Relaxed surfaces of BaNb2O4 (Pbcm)

Miller indices refer to the conventional cell with roughly a = 5.1 Å, b = 13.2 Å, c = 5.9 Å. A slab's termination, or an adsorbate's site, needn't be the most stable one. Unless it was free, the lattice is the bulk crystal's, which may come from another functional.

A (010) slab (4 Ba, 8 Nb and 16 O atoms), relaxed in r2SCAN:
28
Lattice="5.1202 0 0 0 5.9069 0 0 0 28.9473" pbc="T T F"
Ba 4.199 1.477 8.109
O 5.036 0.006 9.888
O 2.492 1.477 9.876
O 5.036 2.947 9.888
O 2.495 4.43 9.938
Nb 0.79 4.43 11.145
Nb 0.786 1.477 11.154
Nb 3.328 2.964 11.172
Nb 3.328 5.896 11.172
O 2.499 1.477 12.427
O 5.059 0.014 12.464
O 5.059 2.939 12.464
O 2.445 4.43 12.458
Ba 4.055 4.43 14.414
Ba 1.065 1.477 14.533
O 2.675 1.477 16.489
O 0.061 2.968 16.483
O 2.621 4.43 16.52
O 0.061 5.893 16.483
Nb 1.792 0.011 17.775
Nb 4.33 1.477 17.802
Nb 1.792 2.942 17.775
Nb 4.334 4.43 17.794
O 2.625 1.477 19.01
O 0.085 2.959 19.059
O 2.629 4.43 19.071
O 0.085 5.901 19.059
Ba 0.921 4.43 20.838

A (010) slab with H added as an adsorbate (4 Ba, 1 H, 8 Nb and 16 O atoms, net moment 1 μB), relaxed in r2SCAN with the first 19 atoms held:
29
Lattice="5.1202 0 0 0 5.9069 0 0 0 28.9473" pbc="T T F"
Ba 4.199 1.477 6.859
O 5.036 0.006 8.638
O 2.492 1.477 8.626
O 5.036 2.947 8.638
O 2.495 4.43 8.688
Nb 0.786 1.477 9.904
Nb 3.328 2.964 9.922
Nb 0.79 4.43 9.895
Nb 3.328 5.896 9.922
O 5.059 0.014 11.214
O 2.499 1.477 11.177
O 5.059 2.939 11.214
O 2.445 4.43 11.208
Ba 4.055 4.43 13.164
Ba 1.065 1.477 13.283
O 2.675 1.477 15.239
O 0.061 2.968 15.233
O 0.061 5.893 15.233
O 2.621 4.43 15.27
Nb 4.372 1.477 16.532
Nb 1.775 2.975 16.523
Nb 1.775 5.886 16.523
Nb 4.324 4.43 16.552
O 0.085 2.954 17.807
O 2.598 4.43 17.826
O 0.085 5.906 17.807
O 2.65 1.477 17.854
H 2.738 1.478 18.826
Ba 0.794 4.43 19.715

A (010) slab with H added as an adsorbate (4 Ba, 1 H, 8 Nb and 16 O atoms), relaxed in r2SCAN with the first 19 atoms held:
29
Lattice="5.1202 0 0 0 5.9069 0 0 0 28.9473" pbc="T T F"
Ba 4.199 1.477 6.859
O 5.036 0.006 8.638
O 2.492 1.477 8.626
O 5.036 2.947 8.638
O 2.495 4.43 8.688
Nb 0.786 1.477 9.904
Nb 3.328 2.964 9.922
Nb 0.79 4.43 9.895
Nb 3.328 5.896 9.922
O 5.059 0.014 11.214
O 2.499 1.477 11.177
O 5.059 2.939 11.214
O 2.445 4.43 11.208
Ba 4.055 4.43 13.164
Ba 1.065 1.477 13.283
O 2.675 1.477 15.239
O 0.061 2.968 15.233
O 0.061 5.893 15.233
O 2.621 4.43 15.27
Nb 1.788 0.014 16.525
Nb 4.339 1.482 16.55
Nb 1.79 2.946 16.527
Nb 4.326 4.431 16.545
O 2.631 1.474 17.716
O 0.088 2.979 17.76
O 2.613 4.43 17.787
O 0.093 5.878 17.757
Ba 0.936 4.477 19.813
H 0.763 0.887 20.843

A (010) slab with H added as an adsorbate (4 Ba, 1 H, 8 Nb and 16 O atoms, net moment 0.1 μB), relaxed in r2SCAN with the first 19 atoms held:
29
Lattice="5.1202 0 0 0 5.9069 0 0 0 28.9473" pbc="T T F"
Ba 4.199 1.477 6.859
O 5.036 0.006 8.638
O 2.492 1.477 8.626
O 5.036 2.947 8.638
O 2.495 4.43 8.688
Nb 0.786 1.477 9.904
Nb 3.328 2.964 9.922
Nb 0.79 4.43 9.895
Nb 3.328 5.896 9.922
O 5.059 0.014 11.214
O 2.499 1.477 11.177
O 5.059 2.939 11.214
O 2.445 4.43 11.208
Ba 4.055 4.43 13.164
Ba 1.065 1.477 13.283
O 2.675 1.477 15.239
O 0.061 2.968 15.233
O 0.061 5.893 15.233
O 2.621 4.43 15.27
Nb 1.79 0.006 16.521
Nb 1.79 2.948 16.521
Nb 4.335 1.477 16.55
Nb 4.327 4.43 16.553
O 2.625 1.477 17.717
O 2.6 4.43 17.75
O 0.1 2.969 17.768
O 0.1 5.891 17.768
Ba 0.933 4.431 19.853
H 3.478 4.432 20.8

A (010) slab (4 Ba, 8 Nb and 16 O atoms), relaxed in HSE06+D4 with the first 19 atoms held:
28
Lattice="5.1202 0 0 0 5.9069 0 0 0 28.9473" pbc="T T F"
Ba 4.199 1.477 6.859
O 5.036 0.006 8.638
O 2.492 1.477 8.626
O 5.036 2.947 8.638
O 2.495 4.43 8.688
Nb 0.786 1.477 9.904
Nb 3.328 2.964 9.922
Nb 0.79 4.43 9.895
Nb 3.328 5.896 9.922
O 5.059 0.014 11.214
O 2.499 1.477 11.177
O 5.059 2.939 11.214
O 2.445 4.43 11.208
Ba 4.055 4.43 13.164
Ba 1.065 1.477 13.283
O 2.675 1.477 15.239
O 0.061 2.968 15.233
O 0.061 5.893 15.233
O 2.621 4.43 15.27
Nb 1.792 0.013 16.506
Nb 4.327 1.477 16.532
Nb 1.792 2.941 16.506
Nb 4.333 4.43 16.524
O 2.627 1.477 17.729
O 0.083 2.957 17.779
O 2.632 4.43 17.79
O 0.083 5.904 17.779
Ba 0.924 4.43 19.501

A (010) slab with H added as an adsorbate (4 Ba, 1 H, 8 Nb and 16 O atoms), relaxed in HSE06+D4 with the first 19 atoms held:
29
Lattice="5.1202 0 0 0 5.9069 0 0 0 28.9473" pbc="T T F"
Ba 4.199 1.477 6.859
O 5.036 0.006 8.638
O 2.492 1.477 8.626
O 5.036 2.947 8.638
O 2.495 4.43 8.688
Nb 0.786 1.477 9.904
Nb 3.328 2.964 9.922
Nb 0.79 4.43 9.895
Nb 3.328 5.896 9.922
O 5.059 0.014 11.214
O 2.499 1.477 11.177
O 5.059 2.939 11.214
O 2.445 4.43 11.208
Ba 4.055 4.43 13.164
Ba 1.065 1.477 13.283
O 2.675 1.477 15.239
O 0.061 2.968 15.233
O 0.061 5.893 15.233
O 2.621 4.43 15.27
Nb 1.793 0.007 16.5
Nb 4.335 1.477 16.533
Nb 1.793 2.947 16.5
Nb 4.325 4.43 16.533
O 2.623 1.477 17.679
O 0.102 2.972 17.732
O 2.594 4.43 17.712
O 0.102 5.888 17.732
Ba 0.926 4.431 19.797
H 3.469 4.431 20.72
